Relaxed surfaces of Tl4In2TeSe4 (Cmc21)

Miller indices refer to the conventional cell with roughly a = 11.9 Å, b = 7.5 Å, c = 14.9 Å. A slab's termination, or an adsorbate's site, needn't be the most stable one. Unless it was free, the lattice is the bulk crystal's, which may come from another functional.

A (001) slab (4 In, 8 Se, 2 Te and 8 Tl atoms), relaxed in r2SCAN+rVV10 with the first 8 atoms held:
22
Lattice="7.2004 0 0 -3.2319 6.4344 0 0 0 29.3751" pbc="T T F"
Se 4.077 2.345 12.992
Se 0.265 4.696 12.992
Tl 1.127 1.827 13.569
Tl 5.188 0.152 14.688
Tl -2.193 4.704 14.688
Se 2.675 0.431 16.763
Se -0.815 2.584 16.763
Te 2.967 4.81 17.578
Tl -1.353 6.26 7.52
Se 1.249 6.098 9.241
Se 4.758 3.99 9.353
Te 0.985 1.699 9.975
In 3.741 1.827 10.521
In -0.127 4.228 10.522
Tl 3.324 5.513 11.641
In 4.119 2.29 18.019
In 0.204 4.632 17.984
Tl 1.063 0.668 19.403
Se -0.44 4.66 20.444
Se 3.686 1.891 20.507
Tl 2.711 4.808 20.868
Tl -0.888 2.087 21.73

A (010) slab (12 In, 24 Se, 6 Te and 24 Tl atoms), relaxed in r2SCAN+rVV10 with the first 30 atoms held:
66
Lattice="12.257 0 0 0 14.9751 0 0 0 26.4526" pbc="T T F"
In 2.285 0.801 11.022
In 9.972 0.801 11.022
Se 2.239 10.753 10.98
Se 10.018 10.753 10.98
Se 2.239 3.265 11.693
Se 10.018 3.265 11.693
In 2.285 8.288 11.651
In 9.972 8.288 11.651
Tl 4.336 12.448 12.264
Tl 7.921 12.448 12.264
Tl 6.128 9.371 12.527
Tl 0 11.33 12.969
Se 4.078 7.036 13.108
Se 8.179 7.036 13.108
Te 6.128 0.364 13.245
Te 0 7.852 13.207
Se 2.051 14.524 13.345
Se 10.206 14.524 13.345
Tl 6.128 3.842 13.483
Tl 0 1.883 13.925
Tl 1.793 4.961 14.189
Tl 10.464 4.961 14.189
In 3.843 0.801 14.802
In 8.414 0.801 14.802
Se 3.889 10.753 14.76
Se 8.368 10.753 14.76
In 3.843 8.288 15.431
In 8.414 8.288 15.431
Se 3.889 3.265 15.473
Se 8.368 3.265 15.473
Se 3.912 11.034 7.005
Se 8.345 11.034 7.005
Tl 1.937 12.776 8.43
Tl 10.32 12.776 8.43
In 3.746 9.288 8.737
In 8.511 9.288 8.737
Tl 0 9.62 8.722
Tl 6.128 11.956 8.96
Se 2.154 7.266 9.25
Se 10.103 7.266 9.25
Te 0 0.583 9.433
Te 6.128 8.072 9.551
Tl 0 3.933 9.702
Se 4.072 14.578 9.654
Se 8.185 14.578 9.654
Tl 6.128 1.626 10.14
Tl 4.262 5.051 10.436
Tl 7.995 5.051 10.436
Tl 1.866 12.538 16.017
Tl 10.39 12.538 16.017
Tl 0 9.114 16.313
Se 2.056 7.09 16.798
Se 10.201 7.09 16.798
Tl 6.128 11.421 16.751
Te 0 0.584 16.902
Te 6.128 8.07 17.019
Se 3.975 14.753 17.202
Se 8.282 14.753 17.202
Tl 0 4.469 17.493
In 2.382 1.801 17.716
In 9.875 1.801 17.716
Tl 6.128 2.132 17.731
Tl 4.191 5.289 18.023
Tl 8.066 5.289 18.023
Se 2.217 3.546 19.447
Se 10.04 3.546 19.447

A (001) slab (4 In, 8 Se, 2 Te and 8 Tl atoms), relaxed in r2SCAN+rVV10 with the first 10 atoms held:
22
Lattice="7.2004 0 0 -3.2319 6.4344 0 0 0 27.2996" pbc="T T F"
Se 3.703 1.738 10.916
Se -0.109 4.089 10.916
Tl 2.842 4.607 11.494
Tl 6.162 1.73 12.612
Tl -1.219 6.283 12.612
Se 4.784 3.85 14.688
Se 1.293 6.003 14.688
Te 1.002 1.625 15.503
In 3.764 1.75 15.939
In -0.126 4.149 15.939
Se 2.399 0.24 7.359
Se -0.862 2.252 7.359
Te 2.879 4.667 7.992
In 3.943 2.102 8.335
In 0.108 4.467 8.335
Tl 0.458 0.743 9.535
Tl 3.382 5.483 16.768
Se 4.048 2.132 18.487
Se 0.088 4.575 18.487
Tl 1.022 1.657 18.775
Tl 4.809 4.531 19.946
Tl 1.891 6.331 19.946

A (110) slab (8 In, 16 Se, 4 Te and 16 Tl atoms), relaxed in r2SCAN+rVV10 with the first 14 atoms held:
44
Lattice="7.2004 0 0 0 14.9751 0 0 0 26.6579" pbc="T T F"
Se 1.552 14.524 12.064
Se 3.86 10.753 12.303
In 3.842 0.801 12.363
Tl 6.81 11.33 12.821
Se 4.234 3.265 12.91
Tl 1.776 4.961 12.918
In 4.173 8.288 12.898
Te 6.935 7.852 13.024
Tl 0.111 1.883 13.634
Se 5.262 14.524 14.217
Tl 2.749 12.448 14.496
Tl 5.925 4.961 14.8
Se 3.412 7.036 15.08
Tl 1.362 9.371 15.662
Se 1.402 14.617 7.831
Tl 3.098 2.116 7.867
Tl 6.23 12.811 7.93
Tl 1.918 5.534 8.216
Se 6.619 6.92 8.803
Tl 4.734 9.355 9.153
Tl 2.857 12.434 9.775
Te 5.036 0.31 9.86
Se 0.298 10.786 9.897
In 0.589 0.803 9.967
Tl 5.297 4.167 10.021
Se 1.16 3.307 10.152
In 0.78 8.298 10.474
Se 3.098 7.059 10.811
Te 1.645 0.497 16.156
In 4.382 0.617 16.468
Se 4.444 10.696 16.557
Tl 7.068 12.35 16.745
Se 5.376 2.969 17.048
In 4.681 8.216 17.077
Tl 2.276 4.144 17.165
Se 6.988 7.02 17.363
In 0.03 1.4 18.288
Se 5.528 14.38 18.487
In 1.08 8.656 18.919
Te 3.405 7.314 19.415
Se 0.392 10.949 19.43
Tl 4.42 11.267 19.531
Tl 6.029 4.708 19.633
Se 1.275 3.015 19.756

A (100) slab (8 In, 16 Se, 4 Te and 16 Tl atoms), relaxed in r2SCAN+rVV10 with the first 14 atoms held:
44
Lattice="7.5598 0 0 0 14.9751 0 0 0 24.8644" pbc="T T F"
Te 5.689 0.364 11.536
Tl 2.589 1.883 11.536
Tl 5.927 3.842 11.536
Te 1.871 7.852 11.536
Tl 4.971 9.371 11.536
Tl 1.633 11.33 11.536
Tl 2.852 4.961 13.328
Tl 4.707 12.448 13.328
Se 5.551 7.036 13.587
Se 2.008 14.524 13.587
In 7.245 0.801 13.821
Se 0.356 3.265 13.775
In 0.315 8.288 13.821
Se 7.203 10.753 13.775
Tl 6.433 4.636 6.981
Tl 1.127 12.123 6.981
Se 3.733 3.268 7.322
Se 3.826 10.756 7.322
Se 1.734 6.966 7.513
Se 5.826 14.454 7.513
In 3.784 0.927 8.062
In 3.775 8.415 8.062
In 7.303 0.769 9.227
In 0.257 8.257 9.227
Se 0.197 3.279 9.27
Se 5.527 6.954 9.266
Se 7.362 10.766 9.27
Se 2.033 14.441 9.266
Tl 2.774 4.867 9.651
Tl 4.786 12.354 9.651
Se 4.332 3.109 15.178
Se 3.227 10.596 15.178
In 3.415 0.722 15.459
In 4.145 8.209 15.459
Se 1.751 6.99 15.616
Se 5.809 14.478 15.616
Tl 6.481 5.261 16.071
Tl 1.079 12.749 16.071
Tl 1.903 3.677 16.797
Tl 5.657 11.164 16.797
Tl 6.391 1.784 17.512
Tl 1.169 9.272 17.512
Te 2.004 0.562 17.793
Te 5.556 8.049 17.793
